Relaxed structures from a DFT study of interstitial H in amorphous In-Ga oxide (In:Ga = 1:5)

They can include metastable forms and reference structures, such as a clean host or a free molecule. Learned potentials proposed many of the starting structures, and made any amorphous part.

A periodic cell (Ga60HIn12O108, charge +1), relaxed in HSE06:
181
Lattice="13.0567 0 0 0 13.0567 0 0 0 13.0567" pbc="T T T"
Ga 11.409 1.113 0.082
O 5.245 10.656 0.063
O 12.548 10.312 0.167
O 12.6 2.497 0.313
Ga 9.601 5.303 0.41
O 6.089 5.63 0.527
In 1.111 11.57 0.463
O 1.79 0.499 0.591
Ga 6.344 1.344 0.803
In 7.179 10.471 0.77
O 4.624 0.459 0.927
Ga 12.188 4.19 0.857
O 12.949 7.491 0.874
O 9.948 8.622 1.034
Ga 2.334 4.063 1.181
O 3.38 5.527 1.181
O 0.666 4.858 1.537
Ga 3.059 8.749 1.526
O 10.843 0.305 1.609
Ga 9.658 11.91 1.56
Ga 3.06 1.082 1.753
O 10.663 4.469 1.845
O 8.641 6.209 1.82
O 4.636 7.875 1.783
In 11.739 9.273 1.819
O 2.283 10.34 1.778
Ga 6.835 5.538 2.21
O 7.919 11.982 2.183
O 3.056 2.8 2.299
Ga 0.546 6.62 2.345
O 7.344 9.055 2.329
Ga 8.848 7.96 2.402
O 6.743 1.525 2.56
O 2.113 7.56 2.59
O 10.76 10.968 2.64
O 0.33 11.805 2.626
O 7.705 4.022 2.857
Ga 3.441 6.299 2.867
Ga 5.813 8.321 3.13
Ga 11.797 12.57 3.153
O 5.214 4.561 3.297
Ga 1.199 10.328 3.307
O 2.703 0.343 3.444
O 13.018 8.927 3.393
Ga 7.164 12.985 3.479
In 9.581 4.455 3.573
O 6.657 6.736 3.626
O 12.675 1.261 3.677
Ga 6.342 3.039 3.686
O 2.359 4.952 3.655
O 10.071 8.018 3.72
O 5.548 12.183 3.789
O 12.975 6.208 4.023
Ga 3.48 3.515 4.159
O 4.872 9.375 4.261
Ga 4.301 0.36 4.389
Ga 1.295 1.136 4.413
O 4.783 2.107 4.421
O 4.119 6.988 4.422
O 9.784 2.599 4.594
O 2.273 10.225 4.714
O 10.807 12.924 4.707
Ga 0.862 4.564 4.767
Ga 11.452 1.879 4.934
O 1.838 2.812 4.922
Ga 5.406 5.722 4.877
O 12.176 3.823 5.02
Ga 12.887 7.818 5.024
O 7.786 0.522 5.095
Ga 5.115 10.883 5.243
Ga 3.3 8.571 5.342
Ga 9.995 8.799 5.326
O 6.955 3.263 5.478
O 9.586 5.347 5.473
Ga 8.413 2.166 5.737
O 4.379 4.371 5.728
O 9.168 10.375 5.722
O 1.52 7.858 5.76
O 11.771 9.146 5.779
O 1.064 0.07 5.927
O 4.163 12.466 5.912
Ga 10.056 11.969 6.058
Ga 11.305 4.955 6.242
O 6.676 10.857 6.22
O 6.453 6.267 6.336
In 2.288 11.45 6.423
O 1.598 4.958 6.513
O 3.91 9.977 6.544
Ga 5.303 3.018 6.647
Ga 8.306 6.134 6.6
O 12.063 6.611 6.586
O 8.787 7.951 6.569
O 11.566 1.435 6.752
In 6.926 12.771 6.925
O 3.667 7.371 6.976
Ga 7.813 9.573 7.027
Ga 1.963 6.679 7.08
O 3.606 2.34 7.261
Ga 0.148 0.77 7.361
O 6.02 1.441 7.421
Ga 12.161 10.033 7.379
O 8.937 12.766 7.362
O 8.912 2.453 7.537
Ga 2.259 3.514 7.462
Ga 5.396 7.221 7.508
O 0.869 10.352 7.585
O 11.122 11.519 7.552
O 0.817 2.452 7.87
O 11.288 4.201 7.865
O 6.236 8.795 7.872
Ga 10.748 2.51 8.08
O 8.338 5.188 8.196
O 5.947 3.886 8.268
Ga 12.12 7.001 8.409
In 4.656 10.198 8.421
O 2.995 12.155 8.369
In 4.235 0.749 8.46
O 11.429 8.742 8.543
O 5.677 12.072 8.542
Ga 7.704 3.397 8.593
O 8.806 10.151 8.577
O 0.929 6.708 8.663
Ga 9.528 11.865 8.852
O 0.337 12.939 8.92
O 5.003 6.463 9.151
O 2.571 4.241 9.268
In 1.569 11.09 9.444
Ga 9.803 8.87 9.455
O 11.628 1.815 9.587
Ga 0.231 2.631 9.593
O 10.941 6.415 9.708
O 3.12 9.692 9.727
Ga 5.364 4.758 9.753
O 8.231 7.894 9.891
Ga 1.46 5.542 10.013
H 4.95 7.067 9.951
In 8.767 5.888 10.116
O 8.032 12.364 10.146
O 4.514 2.108 10.156
O 7.588 2.37 10.25
Ga 6.349 11.813 10.232
O 9.823 3.96 10.325
O 0.009 4.358 10.266
Ga 12.182 12.845 10.293
O 5.837 10.071 10.379
O 10.441 12.312 10.376
O 12.95 11.078 10.594
O 1.572 1.95 10.654
Ga 11.387 4.908 10.681
O 6.934 5.002 10.743
Ga 3.123 3.164 10.893
Ga 6.788 8.555 10.88
O 0.138 8.227 11.091
Ga 6.055 1.603 11.158
O 10.423 9.246 11.168
O 5.203 12.894 11.175
O 4.348 4.61 11.272
O 5.152 7.746 11.327
Ga 8.993 2.789 11.456
Ga 12.228 9.678 11.493
In 3.935 9.567 11.604
O 1.974 6.08 11.66
Ga 8.944 12.781 11.693
O 12.698 0.332 12.042
O 9.892 1.331 12.116
O 9.198 6.534 12.11
O 2.792 11.382 12.143
Ga 1.048 1.706 12.433
Ga 1.027 7.482 12.431
Ga 9.38 8.329 12.392
O 7.677 9.023 12.394
O 7.315 0.645 12.464
Ga 6.69 4.359 12.463
O 11.306 4.985 12.517
In 4.183 6.336 12.562
O 5.836 2.723 12.703
O 2.354 3.097 12.676
Ga 4.344 12.217 12.696
O 2.773 8.26 12.815
O 8.469 3.879 12.871
O 9.034 11.44 12.96

A periodic cell (Ga60HIn12O108, charge -1), relaxed in r2SCAN:
181
Lattice="13.0567 0 0 0 13.0567 0 0 0 13.0567" pbc="T T T"
O 12.57 10.122 0.139
O 5.025 10.561 0.141
Ga 11.311 1.068 0.153
O 12.415 2.557 0.241
In 0.966 11.61 0.331
O 6.134 5.347 0.432
Ga 9.627 5.365 0.421
O 1.672 0.582 0.532
In 7.112 10.657 0.64
Ga 6.277 0.988 0.758
Ga 12.156 4.225 0.942
O 4.461 0.376 0.966
O 12.979 7.451 1.044
O 9.941 8.604 1.016
O 3.331 5.559 1.136
Ga 2.341 4.05 1.154
Ga 3.023 8.804 1.501
O 0.677 4.78 1.626
O 10.809 0.284 1.708
O 2.319 10.454 1.718
Ga 9.7 11.794 1.681
Ga 2.914 1.076 1.762
O 8.633 6.21 1.833
O 4.582 7.843 1.798
O 10.608 4.398 1.876
In 11.745 9.19 1.857
Ga 6.821 5.513 2.148
O 7.311 9.074 2.19
O 3.013 2.808 2.307
Ga 0.657 6.529 2.433
Ga 8.812 7.998 2.369
O 7.993 11.802 2.358
O 6.693 1.431 2.5
O 0.336 11.908 2.538
O 2.141 7.608 2.647
O 7.676 3.979 2.773
Ga 3.514 6.353 2.837
O 10.86 10.917 2.759
Ga 5.831 8.369 3.058
O 5.169 4.625 3.22
Ga 1.263 10.482 3.246
Ga 11.817 12.599 3.203
O 0.031 9.075 3.431
O 2.613 0.368 3.491
Ga 6.249 3.018 3.534
Ga 7.155 12.92 3.482
In 9.539 4.484 3.589
O 6.664 6.752 3.554
O 2.333 5.049 3.669
O 10.08 8.06 3.673
O 12.665 1.289 3.763
O 5.488 12.192 3.786
Ga 3.431 3.583 4.147
O 12.974 6.26 4.1
O 4.71 2.141 4.34
O 4.936 9.405 4.253
Ga 4.255 0.385 4.376
O 9.806 2.555 4.415
O 4.149 7.006 4.449
Ga 1.269 1.204 4.525
O 2.323 10.326 4.667
O 10.803 12.941 4.751
Ga 0.825 4.628 4.851
Ga 5.455 5.752 4.864
Ga 11.415 1.863 5.043
O 1.814 2.901 4.954
Ga 13.032 7.95 4.95
O 7.807 0.458 5.079
O 12.175 3.791 5.184
O 6.876 3.284 5.307
Ga 3.41 8.593 5.325
Ga 10.048 8.825 5.3
Ga 5.14 10.928 5.264
Ga 8.344 2.184 5.451
O 9.613 5.252 5.544
O 4.381 4.423 5.687
O 9.237 10.407 5.743
O 1.628 7.922 5.753
O 11.819 9.065 5.836
O 4.122 12.543 5.943
O 1.065 0.186 6.075
Ga 10.084 12.023 6.142
O 6.737 10.941 6.182
O 6.515 6.267 6.315
In 2.261 11.473 6.418
Ga 11.269 4.795 6.491
O 8.836 7.968 6.518
O 3.936 10.008 6.518
Ga 5.27 3.055 6.593
O 1.588 5.056 6.554
Ga 8.358 6.166 6.585
O 12.01 6.452 6.743
O 11.448 1.353 6.875
Ga 7.849 9.6 7.004
In 6.989 12.82 7.004
Ga 2.066 6.761 7.102
O 3.787 7.372 7.061
O 3.531 2.426 7.224
O 8.798 2.5 7.166
O 5.884 1.418 7.256
Ga 12.21 10.082 7.389
Ga 0.093 0.871 7.522
Ga 2.175 3.574 7.507
O 8.975 12.763 7.515
Ga 5.526 7.192 7.624
O 0.915 10.364 7.586
O 11.173 11.553 7.59
O 6.267 8.868 7.76
O 0.685 2.6 7.939
O 11.241 3.867 8.072
O 8.437 5.21 8.168
In 4.135 0.708 8.263
Ga 10.34 2.229 8.26
O 5.975 3.811 8.253
Ga 7.786 3.449 8.418
Ga 12.184 7.122 8.412
In 4.64 10.181 8.439
O 3.025 12.048 8.377
O 11.593 8.873 8.626
O 8.902 10.018 8.557
O 5.701 12.105 8.59
O 1.034 7.021 8.653
Ga 9.536 11.722 8.954
O 0.379 12.929 9.018
O 2.521 4.454 9.203
O 5.559 6.597 9.317
Ga 12.718 3.188 9.425
Ga 9.844 8.64 9.439
In 1.578 11.079 9.516
O 8.827 2.453 9.613
O 10.714 6.783 9.594
O 11.513 1.756 9.713
Ga 5.477 4.853 9.713
O 3.063 9.585 9.713
O 8.148 7.811 9.896
H 6.697 1.575 10.001
Ga 1.486 5.799 9.975
O 3.89 1.892 10.131
O 12.89 4.967 10.093
In 8.733 5.814 10.16
Ga 6.298 11.801 10.32
O 8.045 12.158 10.278
Ga 12.158 12.921 10.326
O 5.747 10.024 10.355
O 10.467 12.255 10.433
O 1.03 2.49 10.643
O 12.946 10.946 10.647
O 10.282 4.42 10.7
O 7.078 4.545 10.682
Ga 2.82 3.283 10.759
Ga 6.65 8.419 10.815
Ga 5.497 1.567 10.957
Ga 11.525 5.823 11.041
O 4.371 4.455 11.148
O 10.35 9.26 11.133
Ga 9.498 2.889 11.282
O 12.746 7.733 11.281
O 5.074 12.803 11.274
Ga 12.153 9.531 11.463
In 3.872 9.494 11.608
O 2.043 6.117 11.678
O 5.137 7.793 11.697
Ga 8.984 12.601 11.802
O 2.613 11.401 12.006
O 12.639 0.268 12.123
O 9.184 6.612 12.128
O 9.77 1.267 12.2
O 7.589 9.164 12.273
Ga 0.891 1.825 12.369
Ga 9.262 8.453 12.388
Ga 6.879 4.039 12.461
In 4.256 6.138 12.467
O 6.009 2.382 12.601
Ga 0.971 7.409 12.558
O 2.345 3.091 12.655
Ga 4.146 12.121 12.746
O 8.688 3.807 12.804
O 11.478 5.468 12.837
O 2.516 8.417 12.828
O 7.223 12.77 12.923
O 9.349 11.273 13.036

A periodic cell (Ga60HIn12O108, charge -1), relaxed in HSE06:
181
Lattice="13.0567 0 0 0 13.0567 0 0 0 13.0567" pbc="T T T"
O 12.598 10.159 0.133
O 5.058 10.562 0.142
Ga 11.307 1.074 0.151
O 12.403 2.566 0.256
O 6.127 5.338 0.434
Ga 9.615 5.38 0.424
In 1.013 11.607 0.376
O 1.662 0.591 0.539
In 7.128 10.667 0.659
Ga 6.291 0.993 0.765
Ga 12.146 4.235 0.947
O 4.47 0.391 0.972
O 12.981 7.467 1.021
O 9.958 8.608 1.03
O 3.345 5.571 1.122
Ga 2.338 4.075 1.151
Ga 3.023 8.801 1.5
O 0.67 4.8 1.614
O 10.82 0.288 1.707
Ga 2.918 1.097 1.748
O 2.323 10.442 1.749
Ga 9.711 11.808 1.674
O 8.595 6.24 1.788
O 4.576 7.859 1.814
In 11.765 9.216 1.824
O 10.61 4.452 1.894
Ga 6.822 5.516 2.149
O 7.309 9.088 2.205
O 3.015 2.823 2.285
Ga 0.638 6.544 2.417
Ga 8.807 8.006 2.367
O 8.012 11.81 2.358
O 6.72 1.436 2.502
O 2.129 7.601 2.625
O 0.344 11.892 2.564
O 10.871 10.919 2.736
O 7.693 4 2.799
Ga 3.502 6.361 2.83
Ga 5.829 8.378 3.065
O 5.189 4.612 3.216
Ga 11.821 12.593 3.205
Ga 1.257 10.457 3.265
O 0.015 9.059 3.42
O 2.622 0.384 3.471
Ga 6.263 3.018 3.541
O 6.643 6.755 3.548
Ga 7.17 12.921 3.483
In 9.553 4.452 3.61
O 2.344 5.038 3.654
O 10.03 8.029 3.699
O 12.665 1.276 3.773
O 5.511 12.188 3.782
Ga 3.443 3.576 4.13
O 12.985 6.256 4.091
Ga 4.265 0.373 4.348
O 4.712 2.129 4.308
O 4.938 9.393 4.279
O 9.81 2.536 4.43
O 4.133 7 4.444
Ga 1.278 1.2 4.513
O 2.309 10.303 4.686
Ga 0.838 4.62 4.838
Ga 5.446 5.755 4.849
O 10.812 12.919 4.759
O 1.82 2.898 4.926
Ga 13.019 7.941 4.947
Ga 11.422 1.849 5.047
O 7.818 0.435 5.087
O 12.182 3.793 5.178
O 6.883 3.241 5.313
Ga 3.406 8.587 5.347
Ga 10.024 8.807 5.309
Ga 5.133 10.923 5.268
Ga 8.353 2.154 5.468
O 9.612 5.241 5.549
O 4.401 4.403 5.668
O 9.211 10.386 5.744
O 1.611 7.916 5.754
O 11.801 9.053 5.826
O 4.109 12.514 5.896
O 1.074 0.192 6.064
Ga 10.056 12.002 6.129
O 6.715 10.928 6.215
O 6.508 6.258 6.306
In 2.263 11.477 6.408
Ga 11.28 4.794 6.485
O 1.602 5.046 6.544
O 8.823 7.956 6.535
O 3.928 10.009 6.537
Ga 5.277 3.043 6.591
Ga 8.35 6.157 6.582
O 12.012 6.448 6.749
O 11.46 1.363 6.873
O 3.77 7.37 7.043
Ga 7.84 9.584 7.021
In 6.972 12.804 7.009
Ga 2.05 6.754 7.095
O 5.846 1.38 7.225
O 3.536 2.444 7.242
O 8.812 2.495 7.175
Ga 12.192 10.075 7.374
Ga 0.102 0.876 7.508
Ga 2.176 3.581 7.522
O 8.951 12.739 7.503
Ga 5.508 7.176 7.615
O 0.894 10.382 7.564
O 11.143 11.533 7.574
O 6.255 8.848 7.773
O 0.693 2.598 7.94
O 11.254 3.875 8.066
O 8.425 5.218 8.176
In 4.121 0.725 8.276
Ga 10.358 2.246 8.262
O 5.994 3.768 8.257
O 2.991 12.095 8.349
Ga 7.807 3.452 8.42
Ga 12.177 7.124 8.414
In 4.658 10.179 8.439
O 1.023 6.994 8.649
O 11.58 8.867 8.611
O 8.9 10.01 8.567
O 5.678 12.104 8.602
Ga 9.534 11.72 8.942
O 0.356 12.935 9.001
O 2.498 4.445 9.223
O 5.498 6.543 9.283
Ga 12.741 3.169 9.432
Ga 9.85 8.646 9.458
In 1.562 11.094 9.47
O 8.825 2.447 9.615
O 10.724 6.785 9.609
O 11.516 1.768 9.709
Ga 5.476 4.818 9.704
O 3.08 9.655 9.72
O 8.142 7.825 9.925
H 6.689 1.568 9.992
Ga 1.472 5.796 9.988
O 3.897 1.891 10.138
O 12.889 4.942 10.123
In 8.711 5.832 10.163
Ga 6.295 11.812 10.323
O 8.041 12.159 10.279
Ga 12.16 12.921 10.327
O 5.759 10.035 10.368
O 10.461 12.269 10.415
O 1.04 2.467 10.648
O 12.956 10.972 10.627
O 10.235 4.419 10.686
O 7.076 4.553 10.687
Ga 2.817 3.274 10.769
Ga 6.669 8.458 10.865
Ga 5.498 1.566 10.968
Ga 11.491 5.77 11.027
O 4.372 4.444 11.147
O 10.373 9.263 11.143
Ga 9.472 2.888 11.284
O 12.797 7.794 11.261
O 5.086 12.81 11.292
Ga 12.181 9.558 11.457
In 3.878 9.509 11.611
O 2.056 6.144 11.669
O 5.135 7.797 11.681
Ga 8.99 12.603 11.791
O 12.627 0.296 12.115
O 9.204 6.622 12.118
O 2.644 11.401 12.065
O 9.765 1.272 12.201
O 7.617 9.169 12.312
Ga 0.876 1.829 12.378
In 4.267 6.132 12.447
Ga 9.291 8.455 12.399
Ga 6.878 4.044 12.463
Ga 0.987 7.439 12.542
O 6.031 2.377 12.599
O 2.318 3.11 12.655
O 8.684 3.815 12.807
O 11.463 5.454 12.824
O 2.527 8.444 12.825
Ga 4.181 12.12 12.769
O 7.226 12.767 12.939
O 9.359 11.293 13.033

A periodic cell (Ga60HIn12O108, charge -1), relaxed in r2SCAN:
181
Lattice="13.0567 0 0 0 13.0567 0 0 0 13.0567" pbc="T T T"
Ga 11.381 1.111 0.03
O 5.124 10.585 0.062
O 12.555 2.53 0.206
O 12.463 10.279 0.206
Ga 9.639 5.362 0.349
In 1.014 11.584 0.434
O 6.088 5.557 0.55
In 7.14 10.5 0.586
O 1.596 0.539 0.683
O 4.432 0.419 0.829
Ga 12.2 4.213 0.816
Ga 7.335 1.57 0.946
O 12.864 7.439 0.926
O 9.868 8.616 0.855
Ga 2.312 4.014 1.238
O 3.361 5.476 1.256
H 8.79 1.764 1.402
Ga 2.989 8.752 1.546
O 10.872 0.278 1.567
O 0.655 4.841 1.583
Ga 9.628 11.904 1.574
Ga 3.018 1.025 1.748
O 10.679 4.503 1.803
O 8.634 6.181 1.835
O 4.536 7.791 1.83
O 2.232 10.362 1.78
In 11.614 9.211 1.864
Ga 6.806 5.528 2.231
Ga 8.813 7.984 2.246
O 7.301 9.067 2.203
O 7.879 12.006 2.168
O 2.957 2.744 2.386
Ga 0.514 6.618 2.397
O 6.477 1.486 2.634
O 0.29 11.848 2.636
O 2.08 7.567 2.673
O 10.724 10.986 2.693
O 7.624 3.988 2.881
Ga 3.428 6.31 2.925
Ga 5.802 8.356 3.043
Ga 11.772 12.629 3.144
Ga 1.115 10.352 3.284
O 5.122 4.55 3.42
O 13 8.905 3.407
O 2.648 0.322 3.49
In 9.551 4.452 3.498
O 10.147 8.201 3.475
Ga 7.069 12.978 3.469
O 6.568 6.755 3.601
O 12.664 1.334 3.686
Ga 6.261 2.994 3.739
O 2.329 4.951 3.718
O 5.451 12.164 3.753
O 12.976 6.219 4.089
O 4.764 9.414 4.099
Ga 3.444 3.513 4.213
Ga 4.254 0.362 4.4
Ga 1.269 1.159 4.444
O 4.712 2.11 4.596
O 9.742 2.652 4.644
O 4.012 6.988 4.571
O 2.186 10.264 4.706
O 10.774 13.042 4.684
Ga 0.848 4.588 4.85
Ga 11.436 1.943 4.972
O 12.165 3.839 5.037
Ga 5.335 5.737 4.968
O 7.675 0.574 5.11
O 1.839 2.807 5.069
Ga 12.929 7.819 5.105
Ga 10.049 8.979 5.103
Ga 3.212 8.645 5.186
Ga 5.069 10.865 5.177
O 9.653 5.478 5.3
O 6.882 3.259 5.542
O 9.216 10.527 5.569
O 11.792 9.205 5.736
Ga 8.379 2.201 5.787
O 0.994 0.057 5.938
O 4.288 4.395 5.864
O 1.593 7.848 5.853
O 4.181 12.46 5.949
O 6.707 10.891 5.992
Ga 10.058 12.085 6.05
Ga 11.254 5.012 6.227
O 8.756 8.095 6.193
O 6.482 6.272 6.302
Ga 8.366 6.284 6.437
O 3.871 9.906 6.465
In 2.265 11.472 6.455
O 1.592 4.965 6.585
O 12.084 6.648 6.586
Ga 5.282 3.075 6.732
O 11.491 1.477 6.8
Ga 7.827 9.623 6.835
In 6.846 12.734 6.888
Ga 2.089 6.659 7.181
Ga 0.065 0.763 7.377
O 3.69 2.269 7.411
Ga 2.303 3.464 7.426
Ga 12.139 10.069 7.366
O 8.873 12.786 7.358
O 3.781 7.204 7.454
O 11.135 11.591 7.524
O 8.856 2.47 7.614
Ga 5.582 7.18 7.647
O 6.269 8.879 7.644
O 0.853 10.349 7.599
O 6.178 1.492 7.674
O 11.373 4.225 7.835
O 0.857 2.407 7.862
O 8.648 5.455 7.964
Ga 10.688 2.608 8.175
O 5.996 3.937 8.352
Ga 12.155 7.006 8.421
In 4.568 10.022 8.386
O 8.844 10.126 8.396
O 2.976 12.101 8.417
O 11.438 8.75 8.506
O 5.641 11.981 8.48
In 4.226 0.67 8.697
Ga 7.318 2.658 8.673
O 0.948 6.706 8.708
Ga 9.476 11.836 8.819
O 0.334 12.924 8.928
O 2.591 4.213 9.284
O 5.889 6.76 9.402
Ga 9.789 8.877 9.378
In 1.531 11.057 9.516
O 11.661 1.804 9.589
Ga 0.286 2.593 9.589
O 11.009 6.415 9.727
O 3.016 9.594 9.724
Ga 5.586 5 9.813
In 8.797 5.841 9.923
O 8.308 7.89 9.881
Ga 1.469 5.511 10.031
O 7.993 12.142 10.141
O 9.907 3.879 10.223
O 5.727 9.872 10.241
Ga 6.302 11.603 10.179
O 0.038 4.305 10.283
O 10.388 12.341 10.323
Ga 12.139 12.845 10.269
O 4.564 2.007 10.361
O 7.577 2.044 10.396
O 12.854 11.051 10.588
O 1.635 1.914 10.652
Ga 11.419 4.895 10.661
Ga 6.59 8.229 10.689
O 7.148 4.761 10.768
Ga 3.196 3.191 10.894
O 0.048 8.192 11.12
O 10.365 9.309 11.093
O 5.148 12.699 11.116
O 4.452 4.637 11.238
Ga 9.023 2.795 11.39
Ga 6.011 1.364 11.476
Ga 12.146 9.659 11.523
In 3.858 9.492 11.615
O 1.93 6.039 11.707
O 5.072 7.786 11.695
Ga 8.901 12.709 11.664
O 12.68 0.312 12.009
O 9.146 6.505 12.027
O 9.857 1.288 12.063
O 2.655 11.357 12.068
Ga 9.234 8.334 12.203
O 7.541 9.025 12.179
Ga 1.052 1.715 12.419
Ga 6.782 4.311 12.507
O 11.359 5.072 12.488
Ga 0.936 7.446 12.465
O 7.271 0.326 12.554
In 4.111 6.276 12.609
O 2.372 3.12 12.68
Ga 4.23 12.157 12.708
O 6.158 2.617 12.893
O 8.601 3.869 12.86
O 2.606 8.268 12.873
O 9.089 11.371 12.957

A periodic cell (Ga60HIn12O108, charge -1), relaxed in HSE06:
181
Lattice="13.0567 0 0 0 13.0567 0 0 0 13.0567" pbc="T T T"
Ga 11.368 1.113 0.028
O 5.169 10.588 0.057
O 12.546 2.521 0.234
O 12.5 10.279 0.208
Ga 9.635 5.356 0.357
In 1.057 11.561 0.472
O 6.08 5.552 0.553
In 7.159 10.47 0.594
O 1.591 0.527 0.666
Ga 12.188 4.198 0.844
O 4.428 0.416 0.861
Ga 7.341 1.58 0.938
O 12.874 7.441 0.927
O 9.883 8.616 0.858
Ga 2.312 4.028 1.223
O 3.354 5.495 1.238
H 8.804 1.772 1.391
Ga 2.977 8.739 1.545
O 10.868 0.272 1.562
O 0.65 4.836 1.581
Ga 9.623 11.907 1.566
Ga 3 1.038 1.735
O 10.668 4.505 1.823
O 8.622 6.188 1.821
O 2.243 10.349 1.814
O 4.528 7.807 1.853
In 11.626 9.217 1.856
Ga 6.803 5.532 2.231
Ga 8.82 7.982 2.24
O 7.304 9.057 2.207
O 7.886 11.993 2.175
O 2.946 2.754 2.365
Ga 0.512 6.603 2.391
O 6.515 1.49 2.638
O 2.069 7.554 2.658
O 10.732 10.984 2.665
O 0.293 11.833 2.655
O 7.621 4.002 2.894
Ga 3.424 6.315 2.919
Ga 5.801 8.361 3.054
Ga 11.77 12.617 3.137
Ga 1.119 10.341 3.308
O 5.128 4.552 3.406
O 12.994 8.909 3.41
O 2.645 0.335 3.475
In 9.541 4.431 3.506
O 10.138 8.203 3.477
Ga 7.079 12.975 3.468
O 6.556 6.755 3.597
O 12.657 1.318 3.685
Ga 6.253 2.996 3.733
O 2.337 4.952 3.71
O 5.467 12.163 3.763
O 12.986 6.215 4.087
O 4.796 9.405 4.149
Ga 3.443 3.51 4.199
Ga 4.253 0.356 4.376
Ga 1.267 1.158 4.433
O 4.703 2.105 4.555
O 9.742 2.643 4.647
O 4.007 6.993 4.563
O 2.195 10.253 4.723
O 10.775 13.019 4.683
Ga 0.859 4.577 4.845
Ga 11.436 1.932 4.96
O 1.833 2.808 5.036
O 12.171 3.835 5.026
Ga 5.33 5.743 4.952
O 7.68 0.554 5.118
Ga 12.936 7.811 5.098
Ga 10.041 8.96 5.109
Ga 3.229 8.645 5.221
Ga 5.078 10.875 5.194
O 9.644 5.463 5.298
O 6.874 3.231 5.537
O 9.204 10.507 5.569
O 11.784 9.178 5.739
Ga 8.374 2.182 5.778
O 4.305 4.391 5.838
O 1.006 0.068 5.934
O 1.594 7.846 5.856
O 4.167 12.457 5.923
O 6.699 10.897 6.043
Ga 10.047 12.064 6.042
Ga 11.26 5.007 6.204
O 8.754 8.082 6.201
O 6.477 6.269 6.292
Ga 8.361 6.273 6.44
O 3.87 9.923 6.491
In 2.27 11.483 6.45
O 1.613 4.957 6.578
O 12.089 6.633 6.581
Ga 5.287 3.092 6.734
O 11.509 1.475 6.78
Ga 7.832 9.614 6.845
In 6.851 12.738 6.91
Ga 2.088 6.655 7.175
Ga 0.083 0.775 7.368
O 3.696 2.293 7.411
O 3.781 7.209 7.427
Ga 12.134 10.054 7.358
O 8.872 12.769 7.358
Ga 2.301 3.473 7.458
O 11.114 11.561 7.513
O 8.853 2.451 7.601
Ga 5.581 7.171 7.642
O 6.272 8.866 7.646
O 0.844 10.367 7.583
O 6.173 1.49 7.673
O 11.335 4.222 7.809
O 0.857 2.416 7.873
O 8.604 5.463 7.98
Ga 10.692 2.594 8.137
O 5.998 3.929 8.36
Ga 12.153 6.993 8.411
In 4.601 10.016 8.389
O 8.849 10.11 8.406
O 2.926 12.178 8.394
O 11.438 8.735 8.499
O 5.61 11.996 8.495
In 4.212 0.691 8.685
Ga 7.322 2.653 8.661
O 0.947 6.695 8.7
Ga 9.477 11.822 8.815
O 0.297 12.926 8.914
O 2.577 4.215 9.296
O 5.87 6.762 9.4
Ga 9.8 8.867 9.389
In 1.522 11.08 9.475
O 11.641 1.819 9.566
Ga 0.261 2.603 9.592
O 11.013 6.409 9.721
O 3.046 9.676 9.729
Ga 5.597 5.003 9.815
In 8.803 5.838 9.927
O 8.318 7.884 9.903
Ga 1.457 5.514 10.036
O 7.987 12.147 10.133
O 5.75 9.877 10.244
Ga 6.293 11.618 10.187
O 9.901 3.905 10.256
O 0.022 4.319 10.278
O 10.383 12.335 10.316
Ga 12.129 12.844 10.27
O 4.543 1.993 10.363
O 7.567 2.069 10.391
O 12.882 11.065 10.594
O 1.607 1.931 10.656
Ga 11.412 4.91 10.689
Ga 6.595 8.233 10.702
O 7.146 4.786 10.783
Ga 3.185 3.186 10.895
O 0.055 8.2 11.128
O 10.386 9.301 11.098
O 5.163 12.708 11.146
O 4.444 4.638 11.222
Ga 9.017 2.799 11.392
Ga 6.011 1.377 11.471
Ga 12.169 9.673 11.523
In 3.863 9.509 11.622
O 1.933 6.056 11.699
O 5.059 7.795 11.689
Ga 8.893 12.713 11.655
O 12.656 0.348 11.987
O 9.18 6.499 12.027
O 9.852 1.29 12.053
O 2.695 11.344 12.133
Ga 9.254 8.323 12.205
O 7.555 8.996 12.197
Ga 1.032 1.712 12.418
O 7.285 0.356 12.541
Ga 6.782 4.314 12.512
O 11.36 5.059 12.514
Ga 0.942 7.457 12.468
In 4.112 6.27 12.586
O 2.361 3.119 12.675
Ga 4.266 12.156 12.74
O 6.158 2.623 12.889
O 8.594 3.869 12.865
O 2.606 8.288 12.867
O 9.068 11.38 12.955
